Relaxed structures: Sb(0001) on W2C(101) (ζ-Fe2N structure)

The metal film is strained to fit the substrate, and the learned potential PET-MAD placed it. DFT then relaxed the substrate's upper half and the film's two nearest planes, with the rest of the film rigid.

The substrate's slab alone (36 C and 72 W atoms), relaxed in r2SCAN+rVV10:
108
Lattice="-7.0126 0 0 0 -18.1932 0 0 0 31.698" pbc="T T F"
C -4.879 -14.415 5.5
C -4.879 -8.351 5.5
C -4.879 -2.286 5.5
C -1.377 -15.95 5.686
W -6.372 -15.926 5.741
C -1.356 -12.895 5.712
W -6.372 -9.861 5.741
C -1.377 -9.886 5.686
C -1.356 -6.831 5.712
W -6.372 -3.797 5.741
C -1.377 -3.821 5.686
C -1.356 -0.767 5.712
W -6.339 -12.894 5.763
W -6.339 -6.83 5.763
W -6.339 -0.765 5.763
W -3.362 -15.802 6.168
W -3.344 -13.035 6.175
W -3.362 -9.738 6.168
W -3.344 -6.97 6.175
W -3.362 -3.673 6.168
W -3.344 -0.906 6.175
W -1.197 -17.451 7.227
W -1.201 -14.427 7.194
W -1.197 -11.386 7.227
W -1.201 -8.363 7.194
W -1.197 -5.322 7.227
W -1.201 -2.298 7.194
C -3.292 -17.444 7.456
C -3.292 -11.38 7.456
C -3.292 -5.315 7.456
W -5.376 -17.431 7.699
W -5.376 -11.367 7.699
W -5.376 -5.303 7.699
W -5.358 -14.444 7.8
W -5.358 -8.379 7.8
W -5.358 -2.315 7.8
W -3.115 -15.932 8.934
W -3.112 -12.885 8.939
W -3.115 -9.867 8.934
W -3.112 -6.82 8.939
W -3.115 -3.803 8.934
W -3.112 -0.756 8.939
C -1.658 -14.425 9.223
C -5.175 -12.863 9.216
C -1.658 -8.361 9.223
C -5.175 -6.798 9.216
C -1.658 -2.296 9.223
C -5.175 -0.734 9.216
W -0.185 -15.906 9.523
W -0.227 -12.874 9.477
W -0.185 -9.842 9.523
W -0.227 -6.809 9.477
W -0.185 -3.777 9.523
W -0.227 -0.745 9.477
W -4.987 -17.469 10.721
W -5.046 -14.43 10.67
W -4.987 -11.405 10.721
W -5.046 -8.366 10.67
W -4.987 -5.34 10.721
W -5.046 -2.301 10.67
C -0.073 -17.441 10.94
C -0.073 -11.377 10.94
C -0.073 -5.312 10.94
C -3.595 -15.915 11.041
C -3.595 -9.851 11.041
C -3.595 -3.787 11.041
W -2.156 -17.442 11.244
W -2.156 -11.377 11.244
W -2.156 -5.313 11.244
W -2.166 -14.392 11.26
W -2.166 -8.327 11.26
W -2.166 -2.263 11.26
W -7.007 -15.923 12.441
W -7.007 -9.858 12.441
W -7.007 -3.794 12.441
W -6.938 -12.823 12.474
W -6.938 -6.758 12.474
W -6.938 -0.694 12.474
C -5.535 -14.398 12.695
C -1.999 -12.855 12.738
C -5.535 -8.334 12.695
C -1.999 -6.791 12.738
C -5.535 -2.269 12.695
C -1.999 -0.726 12.738
W -4.069 -12.85 12.959
W -4.069 -6.786 12.959
W -4.069 -0.721 12.959
W -4.038 -15.843 13.102
W -4.038 -9.779 13.102
W -4.038 -3.714 13.102
W -1.765 -14.582 13.937
W -1.765 -8.517 13.937
W -1.765 -2.453 13.937
W -1.939 -17.328 14.107
W -1.939 -11.264 14.107
W -1.939 -5.199 14.107
W -5.953 -17.486 14.48
C -3.922 -17.488 14.534
W -5.953 -11.422 14.48
C -3.922 -11.423 14.534
W -5.953 -5.357 14.48
C -3.922 -5.359 14.534
W -6.186 -14.403 14.584
W -6.186 -8.339 14.584
W -6.186 -2.275 14.584
C -0.437 -16.026 14.836
C -0.437 -9.962 14.836
C -0.437 -3.897 14.836

The strained film alone (48 Sb atoms), relaxed in r2SCAN+rVV10:
48
Lattice="-7.0126 0 0 0 -18.1932 0 0 0 31.698" pbc="T T F"
Sb -2.264 -16.073 16.485
Sb -5.77 -13.799 16.485
Sb -2.264 -11.525 16.485
Sb -5.77 -9.251 16.485
Sb -2.264 -6.977 16.485
Sb -5.77 -4.703 16.485
Sb -2.264 -2.428 16.485
Sb -5.77 -0.154 16.485
Sb -6.854 -16.072 18.002
Sb -3.348 -13.798 18.002
Sb -6.854 -11.524 18.002
Sb -3.348 -9.25 18.002
Sb -6.854 -6.976 18.002
Sb -3.348 -4.702 18.002
Sb -6.854 -2.428 18.002
Sb -3.348 -0.153 18.002
Sb -4.316 -16.077 20.469
Sb -0.809 -13.803 20.469
Sb -4.316 -11.529 20.469
Sb -0.809 -9.255 20.469
Sb -4.316 -6.98 20.469
Sb -0.809 -4.706 20.469
Sb -4.316 -2.432 20.469
Sb -0.809 -0.158 20.469
Sb -1.978 -16.077 21.979
Sb -5.484 -13.803 21.979
Sb -1.978 -11.529 21.979
Sb -5.484 -9.255 21.979
Sb -1.978 -6.98 21.979
Sb -5.484 -4.706 21.979
Sb -1.978 -2.432 21.979
Sb -5.484 -0.158 21.979
Sb -6.653 -16.077 24.251
Sb -3.147 -13.803 24.251
Sb -6.653 -11.529 24.251
Sb -3.147 -9.255 24.251
Sb -6.653 -6.98 24.251
Sb -3.147 -4.706 24.251
Sb -6.653 -2.432 24.251
Sb -3.147 -0.158 24.251
Sb -4.316 -16.077 25.761
Sb -0.809 -13.803 25.761
Sb -4.316 -11.529 25.761
Sb -0.809 -9.255 25.761
Sb -4.316 -6.98 25.761
Sb -0.809 -4.706 25.761
Sb -4.316 -2.432 25.761
Sb -0.809 -0.158 25.761
